Relaxed crystal structures

ScZr2N3 (Pnma), relaxed in r2SCAN:
{"group": "Pnma", "cell": {"a": 6.438, "b": 4.561, "c": 9.657}, "sites": [["Sc", "4c", 0.1241, 0.25, 0.0811], ["Zr", "4c", 0.1238, 0.25, 0.7514], ["Zr", "4c", 0.1265, 0.25, 0.4165], ["N", "4c", 0.3756, 0.25, 0.5828], ["N", "4c", 0.3731, 0.25, 0.9188], ["N", "4c", 0.3753, 0.25, 0.2498]]}

Sc2HfN3 (Immm), relaxed in r2SCAN:
{"group": "Immm", "cell": {"a": 3.186, "b": 9.558, "c": 4.494}, "sites": [["Hf", "2a", 0, 0, 0], ["Sc", "4g", 0, 0.3322, 0], ["N", "2c", 0.5, 0.5, 0], ["N", "4h", 0, 0.3369, 0.5]]}

MgHf2N3 (Immm), relaxed in r2SCAN:
{"group": "Immm", "cell": {"a": 3.171, "b": 9.551, "c": 4.446}, "sites": [["Mg", "2a", 0, 0, 0], ["Hf", "4g", 0, 0.3368, 0], ["N", "2c", 0.5, 0.5, 0], ["N", "4h", 0, 0.3319, 0.5]]}

Mg8Zr16N24H (P1), no spin, relaxed in r2SCAN:
{"group": "P1", "cell": {"a": 7.846, "b": 7.85, "c": 9.612, "alpha": 89.94, "beta": 90.06, "gamma": 70.58}, "sites": [["Mg", "1a", 0.9353, 0.1853, 0.0811], ["Mg", "1a", 0.4322, 0.6908, 0.0846], ["Mg", "1a", 0.8119, 0.5707, 0.5856], ["Mg", "1a", 0.3119, 0.0702, 0.5842], ["Mg", "1a", 0.062, 0.8188, 0.9214], ["Mg", "1a", 0.5615, 0.3197, 0.9214], ["Mg", "1a", 0.1856, 0.44, 0.4218], ["Mg", "1a", 0.6837, 0.9382, 0.4215], ["Zr", "1a", 0.9334, 0.193, 0.7559], ["Zr", "1a", 0.434, 0.6923, 0.7571], ["Zr", "1a", 0.8122, 0.5608, 0.2575], ["Zr", "1a", 0.3126, 0.0697, 0.2578], ["Zr", "1a", 0.0607, 0.8163, 0.2501], ["Zr", "1a", 0.569, 0.3177, 0.2506], ["Zr", "1a", 0.1832, 0.4422, 0.7489], ["Zr", "1a", 0.6844, 0.9411, 0.7495], ["Zr", "1a", 0.9334, 0.1977, 0.4175], ["Zr", "1a", 0.4382, 0.6933, 0.4215], ["Zr", "1a", 0.8065, 0.5636, 0.9206], ["Zr", "1a", 0.3074, 0.0656, 0.9191], ["Zr", "1a", 0.0569, 0.8163, 0.5862], ["Zr", "1a", 0.5585, 0.3167, 0.5867], ["Zr", "1a", 0.1896, 0.4434, 0.0857], ["Zr", "1a", 0.6876, 0.9413, 0.0862], ["N", "1a", 0.0579, 0.3138, 0.5896], ["N", "1a", 0.556, 0.8179, 0.5909], ["N", "1a", 0.679, 0.4506, 0.0786], ["N", "1a", 0.1873, 0.9449, 0.0895], ["N", "1a", 0.9388, 0.693, 0.4174], ["N", "1a", 0.4391, 0.1943, 0.4171], ["N", "1a", 0.3053, 0.5658, 0.916], ["N", "1a", 0.8081, 0.0637, 0.9171], ["N", "1a", 0.0603, 0.316, 0.9207], ["N", "1a", 0.5584, 0.8185, 0.9199], ["N", "1a", 0.6782, 0.4557, 0.4356], ["N", "1a", 0.1855, 0.9439, 0.4185], ["N", "1a", 0.9365, 0.6908, 0.0876], ["N", "1a", 0.4378, 0.1915, 0.0872], ["N", "1a", 0.3089, 0.5674, 0.5865], ["N", "1a", 0.8098, 0.0679, 0.5855], ["N", "1a", 0.0773, 0.3188, 0.2537], ["N", "1a", 0.5624, 0.8165, 0.254], ["N", "1a", 0.6814, 0.4415, 0.7541], ["N", "1a", 0.1826, 0.9406, 0.7534], ["N", "1a", 0.9335, 0.691, 0.752], ["N", "1a", 0.4332, 0.1904, 0.7537], ["N", "1a", 0.3141, 0.5687, 0.253], ["N", "1a", 0.8127, 0.0516, 0.252], ["H", "1a", 0.8097, 0.3186, 0.2578]]}

TiTa2N3 (P63/mmc), relaxed in r2SCAN:
{"group": "P6_3/mmc", "cell": {"a": 2.969, "c": 16.214}, "sites": [["Ti", "2a", 0, 0, 0], ["Ta", "4f", "1/3", "2/3", 0.6613], ["N", "4f", "1/3", "2/3", 0.0781], ["N", "2c", "1/3", "2/3", 0.25]]}

Ta12N12H (P-6m2), no spin, relaxed in r2SCAN:
{"group": "P-6m2", "cell": {"a": 5.905, "c": 8.643}, "sites": [["Ta", "1a", 0, 0, 0], ["Ta", "2g", 0, 0, 0.3339], ["Ta", "3j", 0.4949, 0.5051, 0], ["Ta", "6n", 0.5002, 0.4998, 0.3336], ["N", "1d", "1/3", "2/3", 0.5], ["N", "2h", "1/3", "2/3", 0.1653], ["N", "3k", 0.833, 0.167, 0.5], ["N", "6n", 0.8355, 0.1645, 0.168], ["H", "1e", "2/3", "1/3", 0]]}

Ti2VN3 (C2/m), relaxed in r2SCAN:
{"group": "C2/m", "cell": {"a": 5.173, "b": 8.931, "c": 5.147, "beta": 109.37}, "sites": [["V", "4g", 0, 0.1658, 0], ["Ti", "2b", 0, 0.5, 0], ["Ti", "2c", 0, 0, 0.5], ["Ti", "4h", 0, 0.3301, 0.5], ["N", "4i", 0.2534, 0, 0.2542], ["N", "8j", 0.2495, 0.3337, 0.2509]]}

CrTi2N3 (C2/m), relaxed in r2SCAN:
{"group": "C2/m", "cell": {"a": 5.146, "b": 8.921, "c": 5.151, "beta": 109.54}, "sites": [["Cr", "4g", 0, 0.1663, 0], ["Ti", "2b", 0, 0.5, 0], ["Ti", "2c", 0, 0, 0.5], ["Ti", "4h", 0, 0.3303, 0.5], ["N", "4i", 0.244, 0, 0.2485], ["N", "8j", 0.2516, 0.3304, 0.2462]]}

Ti2TaN3 (C2/m), relaxed in r2SCAN:
{"group": "C2/m", "cell": {"a": 5.257, "b": 9.101, "c": 5.261, "beta": 109.44}, "sites": [["Ta", "4g", 0, 0.1681, 0], ["Ti", "2b", 0, 0.5, 0], ["Ti", "2c", 0, 0, 0.5], ["Ti", "4h", 0, 0.3356, 0.5], ["N", "4i", 0.2533, 0, 0.2519], ["N", "8j", 0.2505, 0.3351, 0.2555]]}

TiV2N3 (C2/m), relaxed in r2SCAN:
{"group": "C2/m", "cell": {"a": 5.123, "b": 8.879, "c": 5.156, "beta": 109.87}, "sites": [["Ti", "4g", 0, 0.1654, 0], ["V", "2b", 0, 0.5, 0], ["V", "2c", 0, 0, 0.5], ["V", "4h", 0, 0.3316, 0.5], ["N", "4i", 0.2495, 0, 0.2495], ["N", "8j", 0.2493, 0.3333, 0.247]]}

Ti2VN3 (C2/m), relaxed in revTPSS:
{"group": "C2/m", "cell": {"a": 5.152, "b": 8.905, "c": 5.123, "beta": 109.44}, "sites": [["V", "4g", 0, 0.1655, 0], ["Ti", "2b", 0, 0.5, 0], ["Ti", "2c", 0, 0, 0.5], ["Ti", "4h", 0, 0.3309, 0.5], ["N", "4i", 0.2506, 0, 0.2511], ["N", "8j", 0.2497, 0.3331, 0.2487]]}

Ti2VN3 (Pnma), relaxed in r2SCAN:
{"group": "Pnma", "cell": {"a": 5.961, "b": 4.221, "c": 8.927}, "sites": [["V", "4c", 0.1286, 0.25, 0.0835], ["Ti", "4c", 0.1244, 0.25, 0.7553], ["Ti", "4c", 0.128, 0.25, 0.4185], ["N", "4c", 0.3738, 0.25, 0.5836], ["N", "4c", 0.3772, 0.25, 0.9156], ["N", "4c", 0.3786, 0.25, 0.2508]]}

Ti2VN3 (P63/mmc), relaxed in r2SCAN:
{"group": "P6_3/mmc", "cell": {"a": 2.916, "c": 14.964}, "sites": [["V", "2b", 0, 0, 0.25], ["Ti", "4f", "1/3", "2/3", 0.081], ["N", "2a", 0, 0, 0], ["N", "4f", "1/3", "2/3", 0.6665]]}

Ti2VN3 (Immm), relaxed in r2SCAN:
{"group": "Immm", "cell": {"a": 2.973, "b": 8.944, "c": 4.215}, "sites": [["V", "2a", 0, 0, 0], ["Ti", "4g", 0, 0.3361, 0], ["N", "2c", 0.5, 0.5, 0], ["N", "4h", 0, 0.3312, 0.5]]}
